Relaxed structures from a DFT study of the etch step (*O)2SiF(OH) + HF(g) + NH3(g) → (*O)2SiF2 + H2O(g) + NH3(g) (HF replacing OH, with NH3 as the proton's relay) on α-quartz SiO2(0001) with 9.7 geminal silanols per nm²

They can include metastable forms, forms that only their symmetry keeps from distorting, and reference structures, such as a clean host or a free molecule. Many lattices were held, and may come from another functional. Learned potentials proposed many of the starting structures, and made any amorphous part.

A slab (2 F, 31 H, 1 N, 83 O and 35 Si atoms), relaxed in r2SCAN+rVV10 with the first 56 atoms held:
152
Lattice="12.8783 0 0 -6.4392 11.153 0 0 0 25" pbc="T T F"
O 4.898 0.035 6
H 0.004 0.703 6.009
O 0.299 1.628 6
H 8.283 2.296 6.009
O 8.578 3.221 6
H 3.683 3.89 6.009
O 3.978 4.815 6
H -0.916 5.483 6.009
O -0.621 6.408 6
H 7.363 7.076 6.009
O 7.658 8.001 6
H 2.764 8.669 6.009
O 3.058 9.595 6
H -1.836 10.263 6.009
H 6.634 0.006 6.192
H 2.035 1.599 6.192
H 10.314 3.192 6.192
H 5.714 4.786 6.192
H 1.115 6.379 6.192
H -3.484 7.972 6.192
H 4.794 9.565 6.192
O 7.541 0.274 6.441
O 2.942 1.867 6.441
O -1.658 3.46 6.441
O 6.621 5.053 6.441
O 2.022 6.647 6.441
O -2.578 8.24 6.441
O 5.701 9.833 6.441
Si 4.106 0.968 7.098
Si -0.493 2.562 7.098
Si 7.786 4.155 7.098
Si 3.187 5.748 7.098
Si -1.413 7.341 7.098
Si 6.866 8.935 7.098
Si 2.267 10.528 7.098
O 9.677 0.513 7.697
O 5.077 2.107 7.697
O 0.478 3.7 7.697
O 8.757 5.293 7.697
O 4.157 6.887 7.697
O -0.442 8.48 7.697
O -5.042 10.073 7.697
O -0.869 1.538 8.291
O 7.41 3.131 8.291
O 2.81 4.724 8.291
O -1.789 6.317 8.291
O 6.49 7.911 8.291
O 1.891 9.504 8.291
O -2.709 11.097 8.291
Si 10.744 0.739 8.89
Si 6.144 2.333 8.89
Si 1.545 3.926 8.89
Si -3.054 5.519 8.89
Si 5.225 7.113 8.89
Si 0.625 8.706 8.89
Si -3.974 10.299 8.89
O 6.633 0.908 9.463
O 2.023 2.517 9.518
O 10.306 4.105 9.491
O 5.696 5.686 9.47
O 1.098 7.286 9.48
O -3.49 8.884 9.487
O 4.777 10.467 9.475
O 10.061 1.569 10.09
O 5.47 3.156 10.101
O 0.85 4.768 10.087
O 9.151 6.368 10.098
O 4.536 7.941 10.093
O -0.062 9.535 10.092
O -4.654 11.134 10.095
Si 1.735 1.468 10.717
Si 10.016 3.061 10.693
Si 5.419 4.658 10.684
Si 0.829 6.261 10.699
Si -3.76 7.863 10.71
Si 4.476 9.44 10.686
Si -0.106 11.037 10.676
O 4.866 0.118 11.303
O 8.542 3.265 11.321
O 3.96 4.846 11.345
O 3.016 9.662 11.337
O 0.266 1.663 11.362
O -0.605 6.497 11.408
O 7.674 8.112 11.397
O 7.441 0.113 11.827
O -1.741 3.28 11.838
O 6.56 4.913 11.802
O 1.988 6.49 11.8
O -2.621 8.108 11.837
O 5.601 9.673 11.823
O 2.851 1.668 11.878
Si 7.853 4.201 12.442
Si 4.177 0.973 12.486
Si -0.45 2.57 12.495
Si 3.269 5.785 12.468
Si -1.322 7.433 12.52
Si 6.904 9.02 12.495
Si 2.316 10.59 12.468
O 8.951 5.273 12.94
O 9.796 0.566 12.95
O 5.219 2.063 13.049
O 0.623 3.666 13.001
O 4.369 6.844 12.978
O -4.981 10.175 13.042
O -0.279 8.532 13.073
O 3.777 0.005 13.725
O 7.4 3.363 13.743
O -0.891 1.722 13.796
O 2.812 4.922 13.756
O -1.806 6.574 13.805
O 6.49 8.154 13.792
O 1.914 9.742 13.781
Si -3.039 5.626 14.247
Si 10.697 0.859 14.274
Si 6.151 2.503 14.304
Si 1.564 4.034 14.262
Si 5.264 7.218 14.279
Si 0.765 8.733 14.313
Si -3.963 10.391 14.268
O 1.608 7.4 14.713
O 2.341 2.803 14.98
O -2.295 4.393 14.979
O 6.054 5.985 14.977
H -3.878 8.153 14.994
O 4.867 10.722 14.998
O 6.868 1.314 15.126
H 10.186 3.503 15.134
H 1.161 6.599 15.053
O -3.53 9.073 15.081
H 4.449 9.854 15.145
H -0.309 4.76 15.247
H 5.634 5.115 15.17
H 7.905 6.261 15.213
O 8.859 6.492 15.244
H 3.343 7.812 15.207
F 1.767 0.192 15.335
H 8.85 1.64 15.299
O 9.806 1.834 15.252
H 1.904 1.993 15.276
H 4.273 3.252 15.264
O 5.224 3.463 15.259
O 0.653 4.911 15.304
O 4.293 8.04 15.3
O 0.016 9.209 15.652
H 6.289 0.876 15.815
H -0.407 10.087 15.789
F 5.253 0.122 16.63
H -2.764 8.981 16.695
H -1.715 10.202 17.241
H -1.347 8.533 17.44
N -2.127 9.185 17.485
H -2.61 9.122 18.373

A slab (2 F, 31 H, 1 N, 83 O and 35 Si atoms), relaxed in r2SCAN+rVV10 with the first 56 atoms held:
152
Lattice="12.8783 0 0 -6.4392 11.153 0 0 0 25" pbc="T T F"
O 4.898 0.035 6
H 0.004 0.703 6.009
O 0.299 1.628 6
H 8.283 2.296 6.009
O 8.578 3.221 6
H 3.683 3.89 6.009
O 3.978 4.815 6
H -0.916 5.483 6.009
O -0.621 6.408 6
H 7.363 7.076 6.009
O 7.658 8.001 6
H 2.764 8.669 6.009
O 3.058 9.595 6
H -1.836 10.263 6.009
H 6.634 0.006 6.192
H 2.035 1.599 6.192
H 10.314 3.192 6.192
H 5.714 4.786 6.192
H 1.115 6.379 6.192
H -3.484 7.972 6.192
H 4.794 9.565 6.192
O 7.541 0.274 6.441
O 2.942 1.867 6.441
O -1.658 3.46 6.441
O 6.621 5.053 6.441
O 2.022 6.647 6.441
O -2.578 8.24 6.441
O 5.701 9.833 6.441
Si 4.106 0.968 7.098
Si -0.493 2.562 7.098
Si 7.786 4.155 7.098
Si 3.187 5.748 7.098
Si -1.413 7.341 7.098
Si 6.866 8.935 7.098
Si 2.267 10.528 7.098
O 9.677 0.513 7.697
O 5.077 2.107 7.697
O 0.478 3.7 7.697
O 8.757 5.293 7.697
O 4.157 6.887 7.697
O -0.442 8.48 7.697
O -5.042 10.073 7.697
O -0.869 1.538 8.291
O 7.41 3.131 8.291
O 2.81 4.724 8.291
O -1.789 6.317 8.291
O 6.49 7.911 8.291
O 1.891 9.504 8.291
O -2.709 11.097 8.291
Si 10.744 0.739 8.89
Si 6.144 2.333 8.89
Si 1.545 3.926 8.89
Si -3.054 5.519 8.89
Si 5.225 7.113 8.89
Si 0.625 8.706 8.89
Si -3.974 10.299 8.89
O 6.636 0.907 9.458
O 2.021 2.502 9.473
O 10.304 4.106 9.495
O 5.71 5.696 9.486
O 1.092 7.282 9.482
O -3.515 8.876 9.489
O 4.789 10.482 9.501
O 10.042 1.582 10.081
O 5.489 3.166 10.107
O 0.849 4.75 10.089
O 9.139 6.36 10.097
O 4.55 7.953 10.095
O -0.07 9.534 10.086
O -4.643 11.129 10.102
Si 1.739 1.476 10.687
Si 10.023 3.071 10.707
Si 5.452 4.666 10.706
Si 0.796 6.245 10.686
Si -3.779 7.852 10.712
Si 4.511 9.444 10.709
Si -0.11 11.034 10.665
O 4.86 0.12 11.288
O 0.28 1.659 11.346
O 3.977 4.861 11.344
O 8.589 3.326 11.403
O -0.658 6.453 11.353
O 7.661 8.077 11.42
O 3.044 9.654 11.359
O 7.44 0.098 11.816
O 2.869 1.734 11.818
O -1.705 3.266 11.824
O 6.579 4.922 11.838
O 1.933 6.462 11.813
O -2.631 8.101 11.823
O 5.639 9.673 11.849
Si 4.19 1.048 12.425
Si 3.25 5.792 12.445
Si -0.421 2.565 12.489
Si 7.882 4.256 12.532
Si -1.345 7.39 12.485
Si 6.923 8.981 12.542
Si 2.313 10.584 12.463
O 5.265 2.124 12.948
O 4.288 6.923 12.932
O 9.789 0.564 12.952
O 0.666 3.642 12.996
O -0.253 8.481 12.964
O 8.934 5.345 13.087
O -4.912 10.087 13.105
O 3.776 0.167 13.717
O -0.84 1.656 13.767
O 7.41 3.372 13.801
O 2.832 4.946 13.762
O -1.771 6.573 13.803
O 6.433 8.128 13.827
O 1.902 9.739 13.782
Si 10.723 0.846 14.244
Si 6.172 2.448 14.259
Si 1.578 4.06 14.262
Si -2.899 5.529 14.338
Si 5.191 7.183 14.254
Si 0.651 8.827 14.263
Si -3.85 10.398 14.278
O -1.983 4.213 14.656
O 6.92 1.184 14.94
O 2.335 2.817 14.998
O 5.845 5.911 14.96
O 1.401 7.571 14.966
O -3.13 9.178 15.023
H 4.367 9.806 14.956
O 4.841 10.663 14.971
H 6.502 0.323 15.146
H 10.457 3.435 15.059
H 5.454 5.034 15.135
H 0.981 6.702 15.148
H -0.311 4.741 15.181
H 3.271 7.828 15.234
H 8.918 1.659 15.286
O 9.884 1.788 15.285
H 1.868 2.017 15.267
H 4.263 3.08 15.256
O 5.217 3.282 15.295
O 0.648 4.949 15.265
O 4.225 8.052 15.283
H -1.226 9.495 15.29
O -0.27 9.705 15.29
F 1.762 0.102 15.362
O 9.271 5.903 15.709
H -3.693 8.693 15.717
H 8.719 6.675 15.953
H 5.979 10.03 16.413
F -4.648 8.076 16.621
H 7.111 8.722 16.861
H 5.356 8.632 16.981
N 6.146 9.272 17.087
H 6.168 9.645 18.03
